Relaxed structures: Si0.25Ge0.75/Si0.875Sn0.125 on Ge(001)

Each layer is strained to the substrate's lattice, and an alloy is one quasirandom cell.

A superlattice of the two layers (Ge38Si53Sn5), relaxed in r2SCAN:
96
Lattice="7.9903 0 0 0 7.9903 0 0 0 33.1395" pbc="T T T"
Ge 7.968 0.012 0.644
Ge 7.974 3.993 0.613
Ge 4.008 4.127 0.713
Ge 4.015 7.868 0.732
Ge 1.972 4.012 2.063
Ge 6.018 4.046 2.103
Ge 6.011 7.947 2.139
Ge 1.979 7.982 2.08
Ge 2.021 2.008 3.49
Ge 5.967 2.016 3.499
Ge 1.957 5.99 3.491
Si 6.028 5.982 3.521
Ge 4.012 5.96 4.847
Si 3.994 2.033 4.882
Ge 7.989 2.005 4.916
Ge 7.969 5.986 4.931
Ge 4.002 0.02 6.22
Si 3.974 3.979 6.244
Si 0.018 3.998 6.293
Si 7.983 7.987 6.27
Si 2.006 3.996 7.594
Ge 5.98 4.019 7.622
Ge 1.98 7.988 7.617
Ge 6.009 7.964 7.646
Ge 1.995 2.03 8.996
Ge 5.995 2.002 9.022
Ge 2.025 5.957 9.007
Si 5.966 5.984 9.032
Ge 0.002 2.008 10.429
Ge 3.993 2.001 10.412
Si 4.016 5.983 10.383
Ge 7.968 5.976 10.396
Ge 4.004 4.026 11.795
Ge 7.983 3.998 11.848
Ge 0.001 7.981 11.818
Ge 3.995 7.953 11.777
Ge 2.016 3.996 13.228
Ge 2.014 7.98 13.218
Ge 5.978 7.962 13.222
Ge 5.975 4.014 13.253
Ge 5.96 1.982 14.645
Ge 2.013 5.991 14.635
Si 5.978 5.998 14.607
Ge 2.034 1.989 14.651
Ge 7.985 1.985 16.047
Ge 4.038 5.995 16.037
Ge 7.949 5.994 15.975
Si 4.004 1.985 16.056
Si 4.01 0.018 17.406
Si 4.02 3.967 17.381
Si 7.97 4.026 17.357
Si 7.982 7.946 17.381
Si 1.984 4.018 18.633
Si 6.013 3.999 18.725
Si 1.984 7.954 18.689
Si 6.013 7.973 18.732
Si 1.879 2.02 19.891
Si 6.117 1.991 20.016
Si 2.012 5.953 20.033
Si 5.985 5.984 20.091
Si 0.064 2.013 21.375
Sn 3.94 2.01 21.38
Si 0.031 5.966 21.363
Si 3.97 5.957 21.434
Si 0.145 7.97 22.64
Si 0.036 4.007 22.742
Si 3.844 7.879 22.788
Si 3.977 4.079 22.889
Sn 6.032 0.069 24.078
Si 6.041 3.942 24.083
Si 1.963 4.03 24.187
Si 1.947 7.947 24.179
Si 1.884 1.998 25.45
Si 6.123 2.128 25.546
Si 1.968 5.988 25.594
Sn 5.998 5.889 25.707
Si 0.036 2.032 26.942
Sn 3.976 2.026 26.947
Si 0.142 5.984 27.062
Si 3.839 5.978 27.077
Si 0.028 0.009 28.299
Si 0.058 4.007 28.344
Si 3.966 7.907 28.427
Si 3.94 4.091 28.475
Si 1.956 0.002 29.715
Si 6.033 4.04 29.663
Si 6.031 7.957 29.652
Si 1.956 4.005 29.774
Si 6.103 1.999 30.912
Si 1.883 1.989 31.015
Si 1.964 6.012 31.086
Si 6.025 6.002 31.053
Sn 4.023 1.995 32.4
Si 7.958 1.993 32.374
Si 4.002 6.006 32.374
Si 7.981 6.008 32.417
